Relaxed structures from a DFT study of these cases:
- MoCl5 adsorbed on a full inhibitor layer of butanoic acid (bound by nPrCOOH + OH* → C4H7O2* + H2O; 3.4 per nm²) on amorphous SiO2 with 4.1 OH per nm²
- the reaction [C4H7O2]* + MoCl5 → Cl* + [C4H7O2]MoCl4 at a full inhibitor layer of butanoic acid (bound by nPrCOOH + OH* → C4H7O2* + H2O; 3.4 per nm²) on amorphous SiO2 with 4.1 OH per nm²
- the reaction O-H* + MoCl5 → O-MoCl4* + HCl at a full inhibitor layer of butanoic acid (bound by nPrCOOH + OH* → C4H7O2* + H2O; 3.4 per nm²) on amorphous SiO2 with 4.1 OH per nm²
- MoCl5 adsorbed on a full inhibitor layer of butanoic acid (bound by nPrCOOH + OH* → C4H7O2* + H2O; 3.4 per nm²), less one molecule per cell, on amorphous SiO2 with 4.1 OH per nm²
- the reaction O-H* + MoCl5 → O-MoCl4* + HCl at a full inhibitor layer of butanoic acid (bound by nPrCOOH + OH* → C4H7O2* + H2O; 3.4 per nm²), less one molecule per cell, on amorphous SiO2 with 4.1 OH per nm²
- the reaction [C4H7O2]* + MoCl5 → Cl* + [C4H7O2]MoCl4 at a full inhibitor layer of butanoic acid (bound by nPrCOOH + OH* → C4H7O2* + H2O; 3.4 per nm²), less one molecule per cell, on amorphous SiO2 with 4.1 OH per nm²

They can include metastable forms and reference structures, such as a clean host or a free molecule. Learned potentials proposed many of the starting structures, and made any amorphous part.

A slab (C16Cl5H36MoO64Si29, net moment 1 μB), relaxed in r2SCAN+rVV10 with the first 34 atoms held:
151
Lattice="12.0481 0 0 -0.1842 12.0409 0 0 0 27.5" pbc="T T F"
H 6.495 8.504 6
H 1.397 2.37 6.221
H 5.891 4.253 6.189
H 11.44 11.547 6.235
O 0.269 11.591 6.618
O 0.771 2.226 6.933
O 8.161 3.645 7.092
H 10.633 4.226 7.212
Si 6.606 3.958 7.436
Si 6.571 8.685 7.449
Si 0.771 0.764 7.654
O 7.192 10.182 7.743
H 2.94 4.14 7.884
Si 9.444 3.98 8.027
O 5.941 2.668 8.148
O 7.549 7.546 8.092
O 5.076 8.57 8.086
O 2.237 0.405 8.21
O 6.488 5.182 8.481
O 9.145 0.083 8.704
O 11.695 0.874 8.784
O 9.067 5.368 8.81
O 3.884 10.753 8.875
O 9.703 2.679 8.951
Si 7.654 6.183 8.968
Si 7.948 10.878 9
Si 3.326 0.06 9.347
Si 10.2 1.178 9.301
Si 4.285 9.267 9.312
O 8.806 9.659 9.647
O 2.968 8.441 9.835
O 6.863 11.426 10.101
O 5.329 9.28 10.562
O 2.308 11.819 10.685
Si 3.007 4.291 9.33
O 3.001 5.886 9.472
O 4.471 1.164 9.66
Si 5.358 2.516 9.657
O 4.374 3.743 9.991
O 1.797 3.576 10.145
O 7.302 6.46 10.515
Si 2.85 7.024 10.575
O 6.547 2.64 10.757
O 10.343 1.104 10.907
Si 9.201 9.48 11.217
O 1.402 6.793 11.282
O 10.689 9.992 11.5
O 11.742 3.275 11.582
O 4.129 7.034 11.587
Si 1.311 3.299 11.667
O 9.011 7.965 11.728
Si 7.107 11.491 11.712
O 9.048 3.177 11.772
Si 10.456 2.364 11.932
Si 4.979 8.398 11.922
Si 7.597 2.464 11.974
Si 7.673 7.08 11.951
Si 1.991 0.272 12.138
O 7.919 0.884 12.062
O 8.178 10.366 12.088
O 1.967 1.912 12.227
O 0.3 11.812 12.325
O 6.412 7.944 12.521
O 1.743 4.571 12.621
Si 1.194 6.109 12.739
O 5.871 11.289 12.742
Si 11.407 10.61 12.814
O 4.004 9.251 12.882
O 8.019 5.916 13.003
O 2.737 11.591 13.251
O 10.733 1.819 13.425
O 7.026 2.871 13.434
O 11.745 6.058 13.378
O 0.232 9.361 13.369
O 1.937 7.175 13.725
O 10.275 11.25 13.815
Si 3.359 10.27 13.967
Si 10.178 0.694 14.432
H 3.672 2.572 14.401
Si 1.154 8.477 14.366
Si 5.885 11.402 14.382
H 3.368 5.039 14.51
Si 8.547 5.719 14.51
O 9.121 4.225 14.64
O 6.101 0.897 14.82
O 8.661 1.1 14.783
Si 7.293 1.993 14.791
H 5.019 4.518 14.93
Si 11.312 6.489 14.894
O 9.733 6.784 14.89
O 2.316 9.447 14.899
O 7.168 10.516 14.921
O 4.53 10.759 14.949
H 1.388 3.479 15.042
C 3.973 4.505 15.242
C 3.489 3.047 15.368
O 0.093 7.799 15.403
O 0.535 11.645 15.354
H 9.503 3.986 15.519
H 1.721 1.883 15.712
C 2.021 2.929 15.739
Cl 7.062 6.216 15.798
O 10.925 0.756 15.912
O 11.677 5.258 15.907
H 9.503 9.936 16.024
H 4.116 2.521 16.093
O 7.144 2.944 16.084
H 8.366 8.629 16.079
C 0.017 0.092 16.208
C 7.497 10.532 16.245
C 3.888 5.23 16.524
H 2.925 0.091 16.649
C 8.607 9.583 16.553
H 1.828 3.314 16.745
H 6.902 2.507 16.905
O 2.905 5.967 16.872
O 10.245 3.957 17.016
O 6.931 11.244 17.036
C 11.133 4.779 17.053
O 4.817 5.171 17.404
Cl 4.828 8.279 17.477
H 1.283 10.291 17.532
C 0.282 0.029 17.681
C 2.65 11.942 17.719
H 10.889 8.67 17.827
H 9.65 7.411 17.881
H 0.35 1.062 18.045
C 8.856 9.411 18.041
C 1.331 11.254 18.049
H 3.498 11.319 18.008
H 11.237 11.668 18.143
H 2.92 0.856 18.245
H 11.825 6.398 18.189
H 0.732 4.962 18.332
C 11.741 5.312 18.302
C 9.944 8.379 18.298
H 7.924 9.102 18.521
H 9.119 10.375 18.486
Mo 3.9 6.532 18.662
H 1.288 11.038 19.12
Cl 2.121 7.779 19.226
H 9.928 5.194 19.435
H 10.124 8.242 19.366
C 10.981 4.925 19.561
H 11.002 3.838 19.673
Cl 2.987 4.649 19.702
Cl 5.654 6.483 20.063
H 11.49 6.686 20.72
C 11.549 5.599 20.802
H 0.55 5.336 20.95
H 10.997 5.301 21.694

A slab (C12ClH29O62Si29), relaxed in r2SCAN+rVV10 with the first 34 atoms held:
133
Lattice="12.0481 0 0 -0.1842 12.0409 0 0 0 27.5" pbc="T T F"
H 6.495 8.504 6
H 1.397 2.37 6.221
H 5.891 4.253 6.189
H 11.44 11.547 6.235
O 0.269 11.591 6.618
O 0.771 2.226 6.933
O 8.161 3.645 7.092
H 10.633 4.226 7.212
Si 6.606 3.958 7.436
Si 6.571 8.685 7.449
Si 0.771 0.764 7.654
O 7.192 10.182 7.743
H 2.94 4.14 7.884
Si 9.444 3.98 8.027
O 5.941 2.668 8.148
O 7.549 7.546 8.092
O 5.076 8.57 8.086
O 2.237 0.405 8.21
O 6.488 5.182 8.481
O 9.145 0.083 8.704
O 11.695 0.874 8.784
O 9.067 5.368 8.81
O 3.884 10.753 8.875
O 9.703 2.679 8.951
Si 7.654 6.183 8.968
Si 7.948 10.878 9
Si 3.326 0.06 9.347
Si 10.2 1.178 9.301
Si 4.285 9.267 9.312
O 8.806 9.659 9.647
O 2.968 8.441 9.835
O 6.863 11.426 10.101
O 5.329 9.28 10.562
O 2.308 11.819 10.685
Si 3.01 4.297 9.329
O 3.014 5.893 9.463
O 4.471 1.164 9.659
Si 5.358 2.517 9.66
O 4.377 3.746 9.987
O 1.801 3.598 10.154
O 7.313 6.455 10.52
Si 2.856 7.023 10.573
O 6.536 2.638 10.775
O 10.329 1.1 10.905
Si 9.195 9.481 11.218
O 1.409 6.79 11.277
O 11.731 3.276 11.55
O 10.676 10.012 11.495
O 4.133 7.035 11.585
Si 1.3 3.309 11.669
O 9.013 7.966 11.737
Si 7.102 11.489 11.713
O 9.036 3.183 11.762
Si 10.446 2.373 11.911
Si 4.98 8.397 11.924
Si 7.592 2.463 11.987
Si 7.677 7.074 11.958
Si 1.99 0.286 12.131
O 7.911 0.882 12.07
O 8.175 10.366 12.092
O 1.963 1.923 12.222
O 0.292 11.837 12.297
O 6.415 7.943 12.521
O 1.693 4.574 12.645
Si 1.169 6.116 12.733
O 5.869 11.276 12.746
Si 11.411 10.635 12.794
O 4.005 9.244 12.893
O 8.023 5.913 13.02
O 2.738 11.589 13.23
O 11.689 6.119 13.318
O 0.247 9.389 13.33
O 10.723 1.838 13.404
O 7.06 2.862 13.465
O 1.905 7.178 13.731
O 10.314 11.263 13.842
Si 3.349 10.276 13.961
Si 1.132 8.494 14.342
Si 10.205 0.715 14.428
Si 5.882 11.388 14.385
Si 8.488 5.714 14.547
O 9.082 4.229 14.739
O 6.12 0.879 14.827
O 8.682 1.064 14.798
Si 7.318 1.97 14.812
Si 11.27 6.518 14.842
O 9.687 6.768 14.935
O 2.289 9.464 14.893
O 7.151 10.484 14.931
O 4.516 10.763 14.953
O 0.683 11.946 15.234
O 0.034 7.838 15.359
H 2.841 1.579 15.517
H 9.435 4.08 15.644
O 11.774 5.286 15.809
Cl 6.931 6.169 15.772
H 9.465 9.75 15.795
O 11.01 0.91 15.87
C 0.252 0.548 16.049
O 7.192 2.865 16.151
H 8.276 8.566 16.226
C 7.555 10.531 16.232
C 8.654 9.554 16.506
C 3.105 1.738 16.564
H 4.175 1.554 16.655
H 2.922 2.79 16.803
H 6.929 2.364 16.928
C 11.376 4.821 17.012
O 7.053 11.277 17.035
O 10.303 4.286 17.169
H 2.366 11.817 17.25
C 0.806 1.015 17.364
C 2.311 0.817 17.481
H 0.517 2.063 17.492
H 11.044 8.598 17.571
H 1.286 4.543 17.713
C 9.137 9.567 17.946
H 9.739 7.486 17.994
H 0.259 0.469 18.142
C 0.36 5.001 18.079
H 0.583 6.074 18.126
C 10.165 8.472 18.206
H 9.559 10.549 18.178
H 2.603 0.986 18.521
H 8.278 9.444 18.609
H 10.493 8.478 19.247
H 11.748 3.397 19.339
C -0.043 4.455 19.437
H 11.091 4.955 19.766
H 1.977 4.121 20.157
C 1.065 4.638 20.464
H 1.313 5.694 20.593
H 0.771 4.244 21.437
